Relaxed crystal structures

Mn3Cu3GeAs2 (P-62m), relaxed in r2SCAN:
{"group": "P-62m", "cell": {"a": 6.34, "c": 3.832}, "sites": [["Mn", "3f", 0.4141, 0, 0], ["Cu", "3g", 0.7557, 0, 0.5], ["Ge", "1a", 0, 0, 0], ["As", "2d", "1/3", "2/3", 0.5]]}

Mn2NiZnAs2 (C2), relaxed in r2SCAN:
{"group": "C2", "cell": {"a": 11.218, "b": 6.437, "c": 7.746, "beta": 96.24}, "sites": [["Mn", "4c", 0.021, 0, 0.2123], ["Mn", "4c", 0.196, 0.4027, 0.7696], ["Mn", "4c", 0.2117, 0.4148, 0.2209], ["Ni", "2a", 0, 0.3465, 0], ["Ni", "4c", 0.1289, 0.7402, 0.9969], ["Zn", "2b", 0, 0.3498, 0.5], ["Zn", "4c", 0.1224, 0.7312, 0.518], ["As", "4c", 0.0062, 0.5995, 0.2339], ["As", "4c", 0.1676, 0.1118, 0.9947], ["As", "4c", 0.1686, 0.1065, 0.4945]]}

Mn3Cu3SiAs2 (P-62m), relaxed in r2SCAN:
{"group": "P-62m", "cell": {"a": 6.293, "c": 3.784}, "sites": [["Mn", "3f", 0.4069, 0, 0], ["Cu", "3g", 0.7621, 0, 0.5], ["Si", "1a", 0, 0, 0], ["As", "2d", "1/3", "2/3", 0.5]]}

Mn3Cu3SiAs2 (P-62m), relaxed in r2SCAN:
{"group": "P-62m", "cell": {"a": 6.289, "c": 7.586}, "sites": [["Mn", "6i", 0.4148, 0, 0.2379], ["Cu", "3f", 0.7407, 0, 0], ["Cu", "3g", 0.7515, 0, 0.5], ["As", "2e", 0, 0, 0.2472], ["Si", "2c", "1/3", "2/3", 0], ["As", "2d", "1/3", "2/3", 0.5]]}

Li3Mn3GeAs2 (P-62m), relaxed in r2SCAN:
{"group": "P-62m", "cell": {"a": 6.726, "c": 3.651}, "sites": [["Mn", "3f", 0.396, 0, 0], ["Li", "3g", 0.7385, 0, 0.5], ["Ge", "1a", 0, 0, 0], ["As", "2d", "1/3", "2/3", 0.5]]}

Mn2NiCuAs2 (P-62m), relaxed in r2SCAN:
{"group": "P-62m", "cell": {"a": 6.267, "c": 7.605}, "sites": [["Mn", "6i", 0.4122, 0, 0.2446], ["Ni", "3f", 0.745, 0, 0], ["Cu", "3g", 0.7583, 0, 0.5], ["As", "2e", 0, 0, 0.2357], ["As", "2c", "1/3", "2/3", 0], ["As", "2d", "1/3", "2/3", 0.5]]}

Mn3Cu3GeAs2 (Pmmn), relaxed in r2SCAN:
{"group": "Pmmn", "origin": 2, "cell": {"a": 11.233, "b": 3.738, "c": 6.348}, "sites": [["Mn", "2a", 0.25, 0.25, 0.6633], ["Mn", "4f", 0.5846, 0.25, 0.6606], ["Cu", "2b", 0.25, 0.75, 0.0053], ["Cu", "4f", 0.4144, 0.25, 0.0025], ["Ge", "2a", 0.25, 0.25, 0.2665], ["As", "4f", 0.5821, 0.25, 0.2641]]}

Mn3Cu3GeAs2 (P4/nmm), relaxed in r2SCAN:
{"group": "P4/nmm", "origin": 2, "cell": {"a": 3.751, "c": 18.967}, "sites": [["Mn", "2c", 0.25, 0.25, 0.2184], ["Mn", "2c", 0.25, 0.25, 0.5533], ["Mn", "2c", 0.25, 0.25, 0.8898], ["Cu", "2a", 0.75, 0.25, 0], ["Cu", "4f", 0.75, 0.25, 0.3325], ["Ge", "2c", 0.25, 0.25, 0.0867], ["As", "2c", 0.25, 0.25, 0.4214], ["As", "2c", 0.25, 0.25, 0.756]]}
